Relaxed structures from a DFT study of these cases:
- the reaction Zr(CO)* + CO(g) → Zr(CO)2* at a top Zr atom (originally bonded to 6 F) on β-ZrF4(100)
- the reaction Zr(CO)2* + 4 F* → Zr vacancy + ZrF4(CO)2(g) at a top Zr atom (originally bonded to 6 F) on β-ZrF4(100)
- the reaction Zr* + 4 F* → Zr vacancy + ZrF4(g) at a top Zr atom (originally bonded to 6 F) on β-ZrF4(100)
- the reaction Zr* + 4 F* + 2 CO(g) → Zr vacancy + ZrF4(CO)2(g) at a top Zr atom (originally bonded to 6 F) on β-ZrF4(100)
- the etch reaction ZrF4(s) + 2 CO(g) → ZrF4(CO)2(g) of bulk ZrF4 (C2/c)
- a top Zr atom (originally bonded to 6 F) carrying 1 CO on β-ZrF4(100)
- a top Zr atom (originally bonded to 6 F) carrying 2 CO on β-ZrF4(100)

They can include metastable forms and reference structures, such as a clean host or a free molecule. Learned potentials proposed many of the starting structures, and made any amorphous part.

A slab (2 C, 128 F, 2 O and 32 Zr atoms), relaxed in r2SCAN+rVV10 with the first 54 atoms held:
164
Lattice="12.5928 0 0 3.1541 12.1914 0 0 0 32.5" pbc="T T F"
F 8.293 0.229 6.013
F 3.203 1.425 6
F 3.574 6.325 6.014
F 11.076 7.521 6
F 10.513 4.226 6.604
F 6.764 6.041 6.618
F 5.794 10.322 6.604
F 14.638 12.137 6.618
F 1.495 4.386 6.896
F 9.369 10.482 6.896
F 5.878 0.895 7.079
F 13.751 6.991 7.079
F 4.005 3.724 7.285
F 11.879 9.819 7.285
Zr 4.113 1.719 7.613
Zr 2.83 5.574 7.57
Zr 11.987 7.815 7.613
Zr 10.704 11.67 7.57
F 10.845 2.102 8.087
F 6.126 8.197 8.088
F 8.74 5.354 8.188
F 4.021 11.45 8.188
F 11.486 5.972 8.32
F 6.767 12.068 8.32
F 4.787 5.819 8.4
F 12.66 11.915 8.4
Zr 11.532 0.152 8.48
Zr 10.416 4.125 8.471
Zr 6.812 6.248 8.48
Zr 5.697 10.221 8.471
F 7.436 0.999 9.049
F 2.662 2.151 9
F 2.717 7.094 9.049
F 10.536 8.247 9.001
F 0.376 1.393 9.327
F 5.309 2.244 9.284
F 8.855 3.015 9.265
F 12.305 3.808 9.312
F 6.688 4.335 9.289
F 8.249 7.488 9.327
F 13.182 8.34 9.285
F 4.135 9.111 9.265
F 7.586 9.904 9.312
F 14.561 10.431 9.289
F 2.225 4.56 9.396
F 10.1 10.656 9.396
F 10.72 0.757 10.428
Zr 7.088 2.545 10.386
Zr 1.327 2.974 10.4
F 10.132 5.055 10.414
F 6.001 6.853 10.428
Zr 2.369 8.641 10.386
Zr 9.201 9.069 10.4
F 5.413 11.15 10.414
F 14.085 7.047 11.439
F 9.706 7.285 11.448
F 6.221 0.956 11.456
F 1.829 1.195 11.451
F 8.644 1.646 11.487
F 3.089 3.34 11.504
F 8.029 4.055 11.456
F 13.394 4.644 11.538
F 3.918 7.737 11.487
F 10.962 9.436 11.495
F 3.307 10.155 11.456
F 8.666 10.744 11.537
F 12.28 2.462 11.567
F 5.624 3.475 11.56
F 7.566 8.555 11.564
F 13.495 9.569 11.554
Zr 9.38 5.387 12.344
Zr 4.66 11.488 12.344
F 12.209 0.1 12.37
Zr 10.607 1.462 12.367
F 10.287 3.483 12.397
F 7.493 6.194 12.364
Zr 5.883 7.561 12.366
F 5.572 9.583 12.37
F 12.961 11.778 12.745
F 5.097 5.681 12.755
F 11.389 5.677 12.778
F 6.662 11.78 12.779
F 2.694 5.18 13.136
F 12.474 7.881 13.143
F 10.561 11.263 13.128
F 4.612 1.784 13.154
Zr 4.303 3.815 13.181
Zr 13.407 5.993 13.151
Zr 12.174 9.911 13.176
Zr 8.676 12.076 13.159
F 1.493 0.663 13.978
F 6.903 1.215 14.019
F 9.282 1.766 13.972
F 13.09 4.048 14.032
F 8.598 4.32 14.015
F 9.377 6.743 13.961
F 2.178 7.363 13.983
F 4.573 7.893 13.973
F 8.365 10.144 14.036
F 3.91 10.429 14.004
F 11.795 1.862 14.096
F 2.679 2.841 14.073
F 6.223 3.619 14.084
F 7.081 7.97 14.07
F 10.538 8.929 14.051
F 14.087 9.748 14.063
F 4.825 0.186 15.098
Zr 0.965 2.323 15.147
Zr 7.824 2.7 15.13
F 4.188 4.635 15.106
F 12.745 6.298 15.091
Zr 8.842 8.397 15.127
Zr 3.099 8.845 15.135
F 12.035 10.703 15.123
F 9.626 3.181 16.051
F 4.882 9.26 16.123
F 6.081 2.188 16.228
F 1.902 3.93 16.241
F 8.051 6.765 16.193
F 3.505 7.053 16.211
F 10.459 7.54 16.217
F 9.751 9.979 16.248
F 0.237 0.678 16.296
F 8.292 0.934 16.27
F 2.594 1.489 16.262
F 13.936 8.334 16.251
F 2.699 10.413 16.415
F 12.213 3.073 16.487
F 7.419 4.213 16.535
F 7.448 9.155 16.466
Zr 4.491 1.114 17.039
Zr 3.353 5.148 17.046
Zr 12.354 7.197 17.023
F 11.451 5.338 17.057
Zr 11.203 11.2 17.069
F 5.41 5.703 17.211
F 6.686 11.465 17.172
F 4.118 3.205 17.331
F 14.085 6.076 17.435
F 11.929 9.24 17.372
F 13.26 11.538 17.363
F 9.35 12.138 17.401
Zr 10.613 3.589 17.894
Zr 7.328 5.738 17.917
Zr 6.003 9.575 17.948
F 11.072 1.54 18.05
Zr 15.194 11.892 17.972
F 9.293 5.365 18.213
F 4.448 11.026 18.263
F 7.032 7.656 18.444
F 8.962 2.925 18.623
F 4.576 8.46 18.601
F 4.312 1.121 18.909
F 3.45 5.199 18.919
F 12.091 7.124 18.884
F 11.22 11.218 18.949
C 1.089 1.525 18.95
C 14.63 9.586 19.018
F 11.746 3.833 19.392
O 1.705 2.288 19.49
F 6.861 10.121 19.535
F 6.825 4.983 19.556
O 14.371 8.705 19.658
F 14.962 11.984 19.863

A slab (2 C, 128 F, 2 O and 32 Zr atoms), relaxed in r2SCAN+rVV10 with the first 54 atoms held:
164
Lattice="12.5928 0 0 3.1541 12.1914 0 0 0 32.5" pbc="T T F"
F 8.293 0.229 6.013
F 3.203 1.425 6
F 3.574 6.325 6.014
F 11.076 7.521 6
F 10.513 4.226 6.604
F 6.764 6.041 6.618
F 5.794 10.322 6.604
F 14.638 12.137 6.618
F 1.495 4.386 6.896
F 9.369 10.482 6.896
F 5.878 0.895 7.079
F 13.751 6.991 7.079
F 4.005 3.724 7.285
F 11.879 9.819 7.285
Zr 4.113 1.719 7.613
Zr 2.83 5.574 7.57
Zr 11.987 7.815 7.613
Zr 10.704 11.67 7.57
F 10.845 2.102 8.087
F 6.126 8.197 8.088
F 8.74 5.354 8.188
F 4.021 11.45 8.188
F 11.486 5.972 8.32
F 6.767 12.068 8.32
F 4.787 5.819 8.4
F 12.66 11.915 8.4
Zr 11.532 0.152 8.48
Zr 10.416 4.125 8.471
Zr 6.812 6.248 8.48
Zr 5.697 10.221 8.471
F 7.436 0.999 9.049
F 2.662 2.151 9
F 2.717 7.094 9.049
F 10.536 8.247 9.001
F 0.376 1.393 9.327
F 5.309 2.244 9.284
F 8.855 3.015 9.265
F 12.305 3.808 9.312
F 6.688 4.335 9.289
F 8.249 7.488 9.327
F 13.182 8.34 9.285
F 4.135 9.111 9.265
F 7.586 9.904 9.312
F 14.561 10.431 9.289
F 2.225 4.56 9.396
F 10.1 10.656 9.396
F 10.72 0.757 10.428
Zr 7.088 2.545 10.386
Zr 1.327 2.974 10.4
F 10.132 5.055 10.414
F 6.001 6.853 10.428
Zr 2.369 8.641 10.386
Zr 9.201 9.069 10.4
F 5.413 11.15 10.414
F 1.83 1.192 11.437
F 14.09 7.042 11.432
F 6.213 0.962 11.469
F 8.637 1.645 11.486
F 12.274 2.463 11.55
F 3.093 3.342 11.503
F 8.023 4.06 11.456
F 13.398 4.64 11.549
F 9.701 7.285 11.45
F 3.921 7.74 11.49
F 10.961 9.429 11.502
F 3.307 10.155 11.459
F 8.667 10.743 11.538
F 5.619 3.472 11.56
F 7.561 8.558 11.561
F 13.501 9.573 11.56
Zr 9.38 5.387 12.348
Zr 4.658 11.49 12.342
F 12.204 0.099 12.376
Zr 10.603 1.466 12.362
F 10.279 3.485 12.382
F 7.495 6.198 12.373
Zr 5.889 7.563 12.369
F 5.569 9.584 12.38
F 12.958 11.78 12.743
F 5.103 5.681 12.763
F 11.389 5.678 12.779
F 6.666 11.775 12.775
F 2.7 5.192 13.141
Zr 13.409 6 13.148
F 12.48 7.883 13.121
F 10.559 11.252 13.121
F 4.611 1.782 13.189
Zr 4.303 3.814 13.18
Zr 12.178 9.913 13.179
Zr 8.674 12.068 13.169
F 1.499 0.686 13.933
F 6.901 1.192 14.039
F 9.278 1.771 13.975
F 11.795 1.931 14.042
F 2.654 2.863 14.042
F 8.606 4.323 14.021
F 9.385 6.75 13.969
F 2.179 7.374 13.975
F 4.58 7.889 13.978
F 8.39 10.123 14.035
F 3.911 10.431 14.023
F 6.234 3.614 14.071
F 13.082 4.079 14.056
F 7.089 7.978 14.076
F 10.575 8.919 14.093
F 14.085 9.749 14.093
F 4.808 0.138 15.11
Zr 0.96 2.334 15.131
Zr 7.813 2.697 15.133
F 4.195 4.603 15.117
F 12.736 6.327 15.09
Zr 8.854 8.395 15.148
Zr 3.114 8.828 15.139
F 12.038 10.745 15.114
F 12.642 0.573 16.006
F 9.614 3.19 16.07
F 4.9 9.237 16.136
F 2.566 1.443 16.184
F 6.039 2.168 16.216
F 1.878 3.927 16.234
F 8.032 6.759 16.188
F 3.516 7.016 16.189
F 8.287 0.963 16.287
F 10.457 7.513 16.263
F 13.959 8.321 16.265
F 9.786 9.969 16.262
F 12.191 2.977 16.517
F 7.393 4.196 16.535
F 7.47 9.162 16.497
F 2.74 10.363 16.486
Zr 4.452 1.079 17.047
Zr 12.37 7.197 17.032
Zr 3.351 5.122 17.055
F 11.531 5.301 17.101
Zr 11.242 11.222 17.06
F 5.411 5.673 17.246
F 6.606 11.445 17.224
F 4.068 3.163 17.328
F 13.308 11.597 17.3
F 14.102 6.076 17.445
F 11.964 9.256 17.362
F 9.356 12.118 17.39
Zr 15.339 12.012 17.827
Zr 10.624 3.573 17.917
Zr 7.344 5.716 17.917
Zr 5.997 9.513 17.98
F 11.001 1.505 18.181
F 9.321 5.372 18.164
F 0.907 1.147 18.331
F 4.363 10.848 18.402
F 7.09 7.637 18.464
F 8.938 2.96 18.623
F 4.616 8.312 18.583
F 4.366 1.103 18.919
F 3.449 5.171 18.928
F 12.125 7.156 18.9
F 11.312 11.261 18.947
C 14.525 9.895 19.135
F 11.625 3.841 19.5
F 6.889 4.983 19.582
F 6.819 10.076 19.583
O 14.28 8.934 19.653
C 12.102 0.296 20.357
O 12.228 0.724 21.383

A molecule (2 C, 4 F, 2 O and 1 Zr atoms), relaxed in r2SCAN+rVV10:
9
pbc="F F F"
Zr -0.421 0.016 -0.62
F -1.415 -1.375 -1.47
F -1.28 0.395 1.061
F -0.815 1.461 -1.804
F 1.446 -0.403 -0.82
C 0.913 2.146 0.412
O 1.44 3.058 0.798
C -0.003 -2.181 0.921
O 0.135 -3.118 1.521
